Relaxed crystal structures

Ra2BaCl6 (P-3m1), relaxed in r2SCAN+rVV10:
{"group": "P-3m1", "cell": {"a": 5.244, "c": 12.841}, "sites": [["Ba", "1a", 0, 0, 0], ["Ra", "2d", "1/3", "2/3", 0.3304], ["Cl", "2c", 0, 0, 0.2448], ["Cl", "2d", "1/3", "2/3", 0.5835], ["Cl", "2d", "1/3", "2/3", 0.0782]]}

RaBa2Cl6 (P-3m1), relaxed in r2SCAN+rVV10:
{"group": "P-3m1", "cell": {"a": 5.199, "c": 12.734}, "sites": [["Ra", "1a", 0, 0, 0], ["Ba", "2d", "1/3", "2/3", 0.3365], ["Cl", "2c", 0, 0, 0.2555], ["Cl", "2d", "1/3", "2/3", 0.5832], ["Cl", "2d", "1/3", "2/3", 0.0888]]}

Ba2YbCl6 (P-3m1), relaxed in r2SCAN+rVV10:
{"group": "P-3m1", "cell": {"a": 5.031, "c": 12.145}, "sites": [["Yb", "1a", 0, 0, 0], ["Ba", "2d", "1/3", "2/3", 0.3216], ["Cl", "2c", 0, 0, 0.2294], ["Cl", "2d", "1/3", "2/3", 0.5857], ["Cl", "2d", "1/3", "2/3", 0.0639]]}

Ra2BaCl6 (P-62m), relaxed in r2SCAN+rVV10:
{"group": "P-62m", "cell": {"a": 8.207, "c": 4.652}, "sites": [["Ba", "1b", 0, 0, 0.5], ["Ra", "2c", "1/3", "2/3", 0], ["Cl", "3f", 0.2513, 0, 0], ["Cl", "3g", 0.5918, 0, 0.5]]}
